Relaxed surfaces of Cd2NiO4 (C2/m)

Miller indices refer to the conventional cell with roughly a = 10.6 Å, b = 18.3 Å, c = 6.3 Å, beta = 123.8°. A slab's termination, or an adsorbate's site, needn't be the most stable one. Unless it was free, the lattice is the bulk crystal's, which may come from another functional.

A (110) slab (24 Cd, 12 Ni and 48 O atoms), relaxed in r2SCAN+U with the first 37 atoms held:
84
Lattice="6.3068 0 0 2.9952 10.2269 0 0 0 29.9468" pbc="T T F"
O 3.241 0.457 11.494
O 5.97 0.485 11.727
O 7.322 5.403 11.752
Cd 7.488 8.945 12.248
O 4.658 2.26 12.745
O 6.011 7.178 12.769
O 2.433 7.206 13.002
O 1.016 2.461 13.164
Cd 4.263 4.312 13.248
Ni 5.99 1.192 13.515
Ni 7.366 6.058 13.513
Cd 2.837 1.104 13.558
Cd 4.196 8.024 13.956
O 2.286 4.734 14.128
O 3.996 10.186 14.072
O 7.669 10.213 14.13
O 6.149 4.762 14.186
Ni 1.059 3.426 14.776
O 6.011 2.145 15.186
O 7.374 6.918 15.17
O 2.433 2.309 15.353
Cd 7.468 8.952 15.889
O 4.291 7.313 15.993
Cd 1.181 0.634 16.238
Cd 2.679 5.747 16.238
Cd 5.832 5.747 16.238
O 7.374 4.182 16.484
Cd 4.196 2.542 16.588
O 2.925 9.185 17.124
O 4.291 4.576 17.307
O 5.653 9.349 17.291
Ni 4.298 8.068 17.701
O 3.996 1.281 18.347
O 5.516 6.732 18.291
O 3.071 6.76 18.349
O 1.362 1.308 18.405
Cd 1.161 3.47 18.521
O 6.841 7.24 7.406
O 1.452 3.165 7.52
Cd 7.649 5.288 7.892
O 4.775 3.573 8.034
O 3.504 9.076 7.977
Cd 6.212 1.939 8.221
Cd 3.098 2.126 8.193
Cd 4.826 7.126 8.227
O 1.17 0.039 8.47
Cd 7.601 8.855 8.57
O 3.372 5.479 8.968
O 4.569 0.776 9.184
O 5.985 5.485 9.442
Ni 4.64 4.266 9.727
O 5.81 2.886 10.333
O 3.372 2.936 10.365
O 7.276 7.687 10.435
O 4.679 7.716 10.459
Cd 4.456 9.86 10.645
Cd 2.815 6.556 10.847
Ni 4.598 1.619 10.963
Ni 5.971 6.473 11.029
Cd 1.4 3.35 11.223
O 4.595 5.229 11.354
Ni 2.69 0.053 18.943
Cd 5.826 0.152 18.917
Ni 4.279 5.456 18.971
Cd 7.415 7.069 19.221
O 4.348 9.027 19.331
O 2.886 4.34 19.521
O 5.646 4.309 19.588
O 7.022 9.174 19.679
Cd 4.086 2.584 20.208
O 2.748 0.716 20.76
O 4.372 6.079 20.805
O 5.407 0.991 20.952
O 7.055 6.097 21.195
Cd 4.312 8.229 21.343
Ni 5.697 4.816 21.389
Ni 7.239 9.92 21.449
Cd 0.988 1.66 21.551
Cd 2.568 4.84 21.72
O 7.038 3.693 21.968
O 4.414 3.807 22.106
Ni 7.53 7.524 22.107
O 8.626 8.933 22.228
O 6.202 8.69 22.331

A (100) slab (36 Cd, 18 Ni and 72 O atoms), relaxed in r2SCAN+U:
126
Lattice="6.3068 0 0 0 18.4389 0 0 0 27.6587" pbc="T T F"
O 3.534 2.709 6.963
O 5.883 0.038 7.323
Cd 4.655 4.46 7.31
O 3.151 16.179 7.288
Ni 4.792 1.484 7.501
O 3.507 0.18 7.574
O 6.124 2.822 7.637
Ni 4.617 17.146 7.605
Cd 1.486 17.589 7.621
O 5.898 15.823 7.654
Cd 2.506 2.716 8.9
O 4.798 7.611 8.923
O 4.723 10.829 9.048
Cd 0.055 12.346 8.976
Cd 0.265 6.171 9.163
Cd 2.842 15.162 9.197
O 4.567 1.847 9.254
Cd 6.205 9.241 9.381
Cd 3.176 9.295 9.376
O 0.944 14.184 9.414
O 4.566 16.764 9.362
Ni 5.988 2.991 9.498
O 1.073 4.246 9.479
O 4.784 4.531 9.455
O 4.701 14.037 9.534
Ni 5.94 15.511 9.487
O 0.81 1.518 9.64
O 0.932 16.82 9.645
O 1.617 7.734 9.846
O 1.493 10.77 9.822
Cd 4.205 0.107 10.53
Cd 4.152 6.346 10.584
Cd 4.185 12.249 10.685
O 2.492 2.614 11.304
O 6.01 2.817 11.395
O 6.007 15.64 11.409
O 2.437 15.727 11.417
Ni 1.041 1.436 11.473
Ni 1.046 16.975 11.485
O 2.245 18.433 11.463
O 6.104 0.004 11.588
O 6.279 6.504 11.573
O 6.242 11.922 11.611
Cd 1.266 4.456 11.736
Ni 1.35 7.78 11.728
O 0.13 9.21 11.696
O 2.595 9.235 11.691
Ni 1.32 10.676 11.716
Cd 1.14 13.922 11.712
O 2.579 6.387 11.97
O 2.538 12.061 11.97
Cd 4.136 2.957 12.672
Cd 4.488 9.228 12.725
Cd 4.151 15.477 12.698
O 1.121 1.551 13.36
O 1.097 16.923 13.375
O 1.306 7.582 13.606
O 1.311 10.849 13.605
O 3.983 4.929 13.725
O 3.989 13.493 13.705
Cd 5.832 0.016 13.829
Cd 5.832 6.153 13.829
Ni 2.679 6.286 13.829
Ni 2.679 12.152 13.829
Cd 5.832 12.27 13.829
Cd 2.679 18.435 13.829
O 1.374 4.929 13.934
O 1.369 13.493 13.954
O 4.052 7.582 14.053
O 4.047 10.849 14.054
O 4.237 1.551 14.298
O 4.26 16.923 14.284
Cd 0.87 9.228 14.934
Cd 1.222 2.957 14.987
Cd 1.206 15.477 14.961
O 2.779 6.387 15.688
O 2.819 12.061 15.689
Cd 4.091 4.456 15.923
Ni 4.007 7.78 15.931
Ni 4.037 10.676 15.943
Cd 4.218 13.922 15.947
O 2.763 9.235 15.968
O 5.227 9.21 15.963
O 5.422 11.922 16.048
O 5.56 0.004 16.07
O 5.385 6.504 16.086
Ni 4.317 1.436 16.186
O 5.657 15.64 16.249
O 2.92 15.727 16.242
Ni 4.311 16.975 16.174
O 3.113 18.433 16.196
O 5.654 2.817 16.263
O 2.865 2.614 16.355
Cd 1.172 12.249 16.974
Cd 1.153 0.107 17.128
Cd 1.206 6.346 17.074
O 3.741 7.734 17.813
O 3.864 10.77 17.837
O 4.547 1.518 18.019
O 4.426 16.82 18.013
O 0.657 14.037 18.125
Ni 5.676 2.991 18.16
O 4.284 4.246 18.18
O 0.573 4.531 18.204
O 4.414 14.184 18.245
Ni 5.724 15.511 18.172
Cd 5.459 9.241 18.278
Cd 2.181 9.295 18.282
O 0.791 16.764 18.297
O 0.79 1.847 18.404
Cd 5.093 6.171 18.496
Cd 2.516 15.162 18.462
O 0.635 10.829 18.61
O 0.559 7.611 18.736
Cd 5.303 12.346 18.683
Cd 2.851 2.716 18.759
O 5.54 2.822 20.022
O 5.767 15.823 20.005
Cd 3.872 17.589 20.037
O 1.851 0.18 20.085
Ni 0.741 17.146 20.053
Ni 0.566 1.484 20.158
O 5.781 0.038 20.336
Cd 0.702 4.46 20.349
O 2.207 16.179 20.37
O 1.823 2.709 20.696

A (13-1) slab (36 Cd, 18 Ni and 72 O atoms), relaxed in r2SCAN+U with the first 42 atoms held:
126
Lattice="8.8581 0 0 -4.0911 13.2053 0 0 0 26.8904" pbc="T T F"
O -2.1 11.29 11.59
O 6.942 2.013 11.659
O 0.185 0.18 11.826
O 1.916 1.885 11.783
Ni 0 2.044 11.819
Ni -2.038 13.186 11.78
O 0.079 3.93 11.869
Cd 6.7 4.346 11.923
Cd 0.225 10.949 11.923
O -0.173 13.174 11.873
O 4.463 4.763 11.976
Ni 4.542 6.649 12.027
O 4.357 8.513 12.02
O 0.624 8.725 11.972
O 2.626 6.808 12.062
Ni 2.489 8.712 12.065
O 6.458 6.68 12.187
O 2.55 10.608 12.255
Cd 5.712 9.9 12.946
Cd 5.442 0.925 13.067
Cd 1.126 5.372 13.114
O -2.05 13.08 13.638
O -0.079 2.047 13.705
O 4.726 6.595 13.89
O 2.399 8.861 13.959
Cd 2.158 2.09 14.123
O 6.582 4.775 14.15
O -0.398 6.542 14.1
Ni 6.595 6.636 14.09
Cd 0.113 8.693 14.123
O 0.624 10.844 14.145
O 2.501 12.611 14.096
Cd 4.654 13.061 14.088
Cd 4.429 4.325 14.157
Ni 2.489 10.75 14.156
O -2.174 8.525 14.287
O 4.357 10.791 14.356
O 4.395 2.134 14.541
O 2.276 4.306 14.607
Cd -0.901 12.014 15.132
Cd 7.732 3.255 15.178
Cd 3.371 7.486 15.3
Cd 4.614 2.346 7.443
O 2.382 2.676 7.399
O 4.126 4.484 7.421
O 5.107 0.137 7.48
O 0.45 4.722 7.452
O 2.101 6.367 7.537
O 0.25 8.383 7.471
Cd -1.875 8.882 7.499
O 4.808 9.44 7.526
Ni 2.296 4.518 7.61
O -1.599 6.654 7.555
O 4.56 13.012 7.642
Ni 0.252 6.554 7.69
Ni 4.758 11.201 7.841
Ni 6.849 0.019 7.874
O 6.887 1.876 7.935
O -2.232 11.193 7.873
O 2.883 11.35 7.862
Cd 1.143 1.275 8.359
Cd 5.728 5.456 8.468
Cd 1.373 9.888 8.492
O 2.24 4.428 9.401
O 0.21 6.506 9.494
Cd 0.208 13.191 9.548
Cd 0.018 4.254 9.585
Cd 4.64 8.771 9.644
O 4.971 11.107 9.609
O 6.668 0.172 9.655
O 6.714 3.888 9.728
Cd 2.471 6.664 9.724
O -0.168 11.049 9.687
Ni -2.037 11.149 9.714
Ni 6.775 2.041 9.775
O 4.918 2.072 9.752
O -2.084 9.3 9.797
O -2.007 13.055 9.891
O -0.202 2.046 9.961
O 4.687 6.621 10.162
O 2.505 8.886 10.209
Cd 3.446 3.267 10.746
Cd -0.939 7.791 10.779
Cd 3.57 11.994 10.964
O 6.552 6.8 15.979
O 2.678 10.773 16.027
Ni -2.283 8.664 16.201
O 4.708 8.865 16.237
O -2.407 10.562 16.175
Ni 4.556 10.734 16.228
Cd -0.044 6.341 16.307
Cd 2.306 13.046 16.3
Ni 4.308 2.121 16.432
O 2.436 2.341 16.4
O -0.396 8.612 16.381
O 4.602 12.643 16.373
O 4.157 0.229 16.472
O 6.191 2.116 16.48
O 4.147 4.028 16.514
O 0.371 4.131 16.463
Ni 2.242 4.204 16.464
O 2.24 6.076 16.537
Cd 1.282 9.886 17.301
Cd 1.138 1.052 17.423
Cd 5.627 5.516 17.361
O -2.384 8.485 18.104
O 4.414 10.652 18.133
O 4.477 1.992 18.343
Ni 6.367 1.991 18.4
O 2.094 4.356 18.395
Ni 2.119 6.252 18.444
O 2.061 8.101 18.514
Cd 4.248 8.442 18.492
Cd -2.193 10.762 18.464
O 6.243 0.146 18.635
O 8.207 1.857 18.607
O 6.384 3.876 18.7
Cd -0.207 4.02 18.66
O 0.265 6.2 18.664
Cd -0.064 12.909 18.711
O 3.984 6.226 18.77
Cd -0.322 8.264 18.869
O -0.038 10.591 18.857
Cd 4.184 12.689 18.919
O -2.337 12.888 19.005
Cd 4.104 3.975 19.111

A (31-1) slab (36 Cd, 18 Ni and 72 O atoms), relaxed in r2SCAN+U with the first 48 atoms held:
126
Lattice="10.7497 0 0 -3.1214 13.688 0 0 0 24.8745" pbc="T T F"
O 7.498 3.077 10.581
Cd 6.639 11.89 10.629
Cd 0.989 1.798 10.747
Cd -1.561 6.844 10.688
Cd 3.814 6.844 10.688
O 0.131 10.611 10.796
O 3.175 8.951 10.886
O 7.98 8.747 10.964
O 2 3.733 11.053
Ni -0.61 12.289 11.244
O 9.665 1.712 11.306
O 4.306 2.345 11.443
Ni 1.133 5.387 11.442
O 5.778 7.5 11.462
O 7.572 0.55 11.724
Cd 3.087 12.355 11.833
O 1.714 0.153 11.925
Cd 9.127 3.883 11.863
Cd 1.268 9.114 11.887
Ni 3.637 3.991 11.996
O 0.332 6.993 12.091
O 0.968 12.673 12.205
Cd 6.346 2.437 12.437
O 2.779 5.65 12.357
Cd 4.786 9.281 12.437
O 6.792 12.913 12.518
O 8.603 5.889 12.67
O -1.511 11.569 12.783
Ni 9.055 0.883 12.878
O 0.229 4.722 12.95
Cd 3.566 0.992 13.011
Cd 6.484 6.207 13.041
Cd 8.303 9.449 12.987
O 5.12 4.325 13.15
O 8.386 2.53 13.432
O 3.793 11.062 13.413
Ni -2.312 13.176 13.432
O 3.027 3.162 13.569
Ni -0.568 6.274 13.631
O -0.057 1.141 13.821
O 1.591 9.816 13.91
O 6.396 9.612 13.989
Cd 0.954 3.077 14.127
O -1.309 7.952 14.079
Cd 2.932 6.673 14.245
Cd 0.382 11.719 14.186
Cd 5.757 11.719 14.186
O 5.195 1.798 14.294
Cd 2.155 2.236 7.145
O 1.266 4.06 7.516
O 4.278 2.227 7.664
Cd 6.718 10.723 7.724
O 7.773 12.631 7.734
O 4.636 3.629 7.795
O 8.218 5.263 7.912
O 4.626 10.75 7.85
O -0.72 11.266 7.94
Ni 8.074 7.018 8.17
O 2.452 9.404 8.328
Cd 4.008 12.75 8.324
Ni 10.202 0.51 8.427
Cd -0.703 4.21 8.355
O 7.405 8.799 8.377
O 1.262 0.943 8.619
O -0.946 7.6 8.581
Ni -1.374 12.791 8.6
Cd 1.205 7.786 8.688
O 9.357 2.073 8.779
Cd 2.852 4.486 8.939
Cd 1.262 11.164 8.899
O 4.828 8.149 8.993
O 6.718 1.031 9.061
Cd 6.421 4.31 9.126
Cd -1.466 9.725 9.396
Ni 3.969 9.77 9.365
O 5.771 13.47 9.434
O 7.004 6.629 9.545
Cd 4.653 1.22 9.639
O 0.149 13.103 9.668
O 1.846 6.199 9.93
O 3.208 11.423 9.903
Ni 6.427 8.327 9.951
Ni 8.234 1.405 10.12
O -2.024 11.972 10.103
O 5.624 10.012 10.327
O -0.345 4.965 10.421
O 4.473 4.724 10.478
O 8.356 0.138 14.399
O 3.929 8.561 14.535
O -0.838 13.611 14.468
Ni 4.444 3.494 14.742
O 0.841 6.608 14.78
Ni 3.132 10.224 14.924
O 7.75 12.364 14.914
O 6.362 7.138 14.99
Cd 6.399 0.179 15.078
O 9.414 5.431 15.19
Cd 8.095 3.556 15.326
O 3.785 5.088 15.446
O 2.492 11.895 15.363
Ni 5.578 8.791 15.507
Cd 0.215 8.89 15.514
O 5.944 3.796 15.919
O 4.742 10.42 15.893
Cd 8.322 7.446 15.98
Cd 9.841 0.509 16.071
O 3.376 2.767 16.115
O 0.704 3.922 16.194
Ni 0.196 5.717 16.237
O -0.192 11.05 16.368
Ni 2.483 4.338 16.478
O 7.079 9.162 16.526
O 2.151 9.769 16.517
Cd 5.551 5.833 16.557
Cd -1.006 13.28 16.655
Ni 1.496 11.53 16.808
O 8.284 1.953 16.869
O -0.459 7.268 16.916
Cd 7.486 11.133 16.852
Cd 5.07 1.765 16.991
O 4.88 7.816 17.013
O 7.161 1.059 17.052
O 1.78 5.895 17.134
O 1.139 13.285 17.13
Cd 2.781 7.809 17.151
O -2.925 13.061 17.565

A (110) slab (48 Cd, 24 Ni and 96 O atoms), relaxed in r2SCAN+U:
168
Lattice="10.6565 0 0 -3.5452 12.1051 0 0 0 30.3408" pbc="T T F"
O 6.885 7.017 7.745
O 1.468 6.534 7.832
O 8.936 1.042 7.871
O 1.673 3.677 7.937
O 0.309 10.08 7.865
O 3.483 0.675 7.965
Cd 1.834 11.555 7.953
Cd 0.269 1.91 8.121
O 6.21 10.649 8.101
O 7.914 4.658 8.19
Cd 5.333 8.495 8.248
Cd 7.339 2.525 8.343
Cd -1.876 7.746 8.288
Ni 0.721 5.123 8.613
Ni -0.886 11.282 8.597
Ni 4.777 11.632 8.634
Ni 6.358 5.556 8.687
Cd 1.642 8.452 8.739
O 3.682 10.002 8.709
Cd 3.527 2.944 8.803
O 5.525 3.837 8.959
O 1.097 0.097 9.094
O 4.848 6.506 9.122
O -1.976 9.795 9.056
O 6.763 0.51 9.172
O -0.411 3.738 9.218
O -0.769 6.167 9.213
Ni 7.163 10.692 9.699
Ni 8.812 4.692 9.831
O 1.637 5.297 10.157
O 6.316 9.122 10.203
O 0.017 11.428 10.16
O 5.627 11.696 10.241
O 7.253 5.739 10.276
O 7.995 3.124 10.391
Cd 3.572 6.098 10.738
O 2.912 2.534 10.94
O 1.183 8.52 10.891
Cd 5.439 0.207 10.967
Cd 4.362 9.749 11.021
Cd -0.792 9.596 11.136
Cd 1.914 0.588 11.176
Cd 0.849 3.509 11.202
Cd 6.077 3.8 11.176
Cd 0.118 6.605 11.272
O -2.691 10.766 11.399
O -1.023 4.758 11.53
Cd 8.881 1.579 11.555
Cd 7.102 7.667 11.569
O 2.517 10.501 11.988
O 4.156 4.495 12.123
O 3.45 7.929 12.215
O 0.253 1.63 12.274
O 5.182 1.944 12.275
O -1.5 7.806 12.264
Ni 1.848 8.855 12.615
Ni 3.55 2.811 12.676
O 5.172 9.795 13.238
O 2.659 1.233 13.257
O 7.595 1.214 13.277
O 1.932 3.564 13.292
O 0.926 7.333 13.266
O 5.881 7.269 13.301
O 0.236 9.666 13.253
O 6.896 3.75 13.386
Cd 7.184 10.619 13.414
Cd 8.912 4.555 13.541
Cd 3.58 11.231 13.825
Ni 1.047 1.998 13.922
Ni 6.09 2.14 13.93
Cd 5.308 5.198 13.891
Ni -0.685 8.132 13.911
Ni 4.367 8.21 13.87
Cd 1.904 5.605 14.13
O 2.773 9.14 14.219
Cd 0.052 11.645 14.21
O 4.49 3.071 14.3
O -0.462 2.993 14.39
O -2.171 9.15 14.401
O 0.359 0.397 14.686
O 5.46 0.522 14.664
O -1.388 6.529 14.655
O 3.711 6.64 14.67
Cd 8.893 1.338 15.173
Cd 7.167 7.475 15.168
O 1.692 2.173 15.671
O 6.792 2.285 15.686
O -0.056 8.292 15.677
O 5.044 8.416 15.655
O 4.03 11.769 15.94
O 0.913 5.743 16.041
O 5.865 5.821 15.951
Cd 1.806 9.273 16.131
O -0.915 11.778 16.122
Cd 3.499 3.208 16.211
Ni 6.088 0.681 16.43
Cd 0.095 3.616 16.45
Ni -0.687 6.674 16.411
Ni 4.356 6.816 16.419
Ni 1.036 0.604 16.471
Cd -1.722 9.688 16.516
Cd 7.148 4.259 16.8
Cd 5.33 10.299 16.927
O 10.179 1.545 17.039
O 9.164 5.064 16.955
O 3.472 5.25 17.049
O 4.477 1.481 17.075
O -2.192 7.6 17.064
O 2.744 7.581 17.084
O 7.342 11.124 17.103
O 1.622 11.253 17.088
Ni 1.854 6.003 17.665
Ni 0.01 12.063 17.726
O 1.953 0.885 18.125
O 6.904 1.008 18.077
O 0.222 6.87 18.066
O 5.15 7.184 18.067
O 1.247 4.319 18.218
O -0.659 10.418 18.352
Cd 8.958 1.147 18.772
O 6.426 4.055 18.811
Cd 7.179 7.235 18.786
O 4.549 10.152 18.941
Cd 5.286 2.209 19.069
Cd 4.554 5.304 19.139
Cd -0.674 5.014 19.165
Cd 3.489 8.226 19.165
Cd 2.65 11.323 19.205
Cd -2.504 11.169 19.32
O 4.221 0.294 19.45
O 2.492 6.28 19.401
Cd -0.036 8.607 19.374
Cd 1.832 2.716 19.603
O 8.065 5.689 19.95
O 8.807 3.074 20.065
O 6.887 9.223 20.1
O 6.199 11.796 20.138
O 3.766 3.516 20.184
O 1.841 9.491 20.181
Ni 7.248 4.122 20.51
Ni 5.352 10.227 20.641
O 6.172 2.647 21.128
O 5.815 5.076 21.123
O 0.555 2.308 21.218
O -1.36 8.304 21.169
O 4.306 8.716 21.246
O 3.834 11.124 21.285
O -0.122 4.976 21.382
Cd 1.876 5.869 21.537
Cd 3.762 0.362 21.602
O -1.824 10.916 21.632
Ni -0.955 3.258 21.654
Ni 4.683 3.691 21.728
Ni 7.738 9.287 21.707
Ni 2.744 9.636 21.744
Cd 8.721 6.288 21.998
Cd 0.07 0.318 22.093
Cd 7.279 1.067 22.053
O 8.146 4.156 22.151
Cd 5.135 6.904 22.22
O 6.304 10.269 22.24
O 3.731 5.137 22.404
O 1.92 8.139 22.375
Cd 0.024 9.364 22.388
O 3.936 2.28 22.509
O 7.124 7.772 22.47
O 1.55 10.838 22.476
O 9.175 1.796 22.596
